Relaxed structures: Zn0.9375Cd0.0625Se/Zn0.5Cd0.5S on GaAs(001)

Each layer is strained to the substrate's lattice, and an alloy is one quasirandom cell.

A superlattice of the two layers (Cd13S24Se24Zn35), relaxed in r2SCAN:
96
Lattice="7.9917 0 0 0 7.9917 0 0 0 33.7821" pbc="T T T"
Zn 0.015 0.017 0.741
Zn 3.977 0.016 0.725
Zn 0.017 3.977 0.734
Zn 3.98 3.974 0.682
Se 2.011 3.988 2.138
Se 5.982 3.997 2.114
Se 5.988 7.987 2.13
Se 2.001 0.005 2.155
Zn 2.002 2.001 3.537
Zn 5.988 2 3.533
Zn 5.989 5.988 3.548
Zn 2.002 5.988 3.551
Se 0.01 1.999 4.935
Se 3.984 1.998 4.941
Se 0.001 5.992 4.969
Se 3.994 5.993 4.975
Zn 0.025 0.02 6.366
Zn 3.971 0.019 6.368
Zn 0.025 3.977 6.365
Zn 3.971 3.977 6.366
Se 5.993 0.105 7.728
Se 5.993 3.894 7.722
Se 2 0 7.828
Se 2 3.996 7.822
Zn 2.003 2.003 9.254
Zn 5.99 2.004 9.256
Zn 2.004 5.99 9.251
Cd 5.988 5.992 9.256
Se 0 2.008 10.672
Se 3.997 2.009 10.692
Se 0.105 5.988 10.774
Se 3.891 5.984 10.795
Zn 0.019 0.027 12.113
Zn 3.978 0.026 12.136
Zn 0.02 3.972 12.144
Zn 3.978 3.971 12.175
Se 1.99 0.017 13.549
Se 6.003 0.004 13.517
Se 1.979 3.985 13.594
Se 6.014 3.995 13.562
Zn 1.977 1.98 14.981
Zn 6.02 1.979 14.966
Zn 1.974 6.018 14.973
Zn 6.019 6.017 14.966
Se 3.996 1.998 16.32
Se 3.998 5.994 16.334
Se 0.008 1.91 16.409
Se 0 6.097 16.428
Zn 0.023 0.024 17.97
Cd 3.972 0.011 18.015
Cd 0.019 3.993 17.984
Cd 3.969 3.985 18.011
S 6.127 0.106 19.346
S 1.863 7.987 19.432
S 5.996 3.898 19.499
S 1.988 4.002 19.579
Zn 1.959 1.961 20.767
Zn 6.035 1.959 20.772
Zn 1.958 6.031 20.778
Cd 6.041 6.045 20.828
S 3.992 1.866 21.964
S 0.006 1.994 22.096
S 3.864 6.11 22.11
S 0.142 5.993 22.241
Zn 0.037 0.039 23.421
Zn 3.955 0.039 23.417
Cd 3.944 3.941 23.425
Zn 0.036 3.952 23.428
S 5.994 0.004 24.604
S 1.994 0.128 24.738
S 6.111 3.996 24.739
S 1.864 3.876 24.878
Zn 1.96 1.955 26.198
Cd 6.052 1.951 26.222
Cd 1.951 6.045 26.195
Cd 6.05 6.045 26.211
S 3.877 1.986 27.517
S 0.139 1.852 27.676
S 3.997 5.994 27.667
S 0.008 6.123 27.825
Cd 3.943 0.046 29.138
Cd 0.051 3.941 29.109
Cd 3.934 3.938 29.116
Zn 0.047 0.039 29.17
S 6.098 0.143 30.477
S 1.893 0.007 30.633
S 5.989 3.855 30.568
S 1.993 3.991 30.727
Zn 1.977 1.976 31.942
Zn 6.019 1.973 31.925
Zn 1.971 6.017 31.932
Cd 6.007 6.019 31.861
S 4.002 1.972 33.187
S 7.988 1.991 33.235
S 0.091 5.997 33.306
S 3.896 6.011 33.261
